Relaxed crystal structures

Fe2Co3Ge (Cmmm), relaxed in r2SCAN:
{"group": "Cmmm", "cell": {"a": 4.008, "b": 12.068, "c": 2.887}, "sites": [["Ge", "2a", 0, 0, 0], ["Fe", "4i", 0, 0.3333, 0], ["Co", "2c", 0.5, 0, 0.5], ["Co", "4j", 0, 0.1696, 0.5]]}
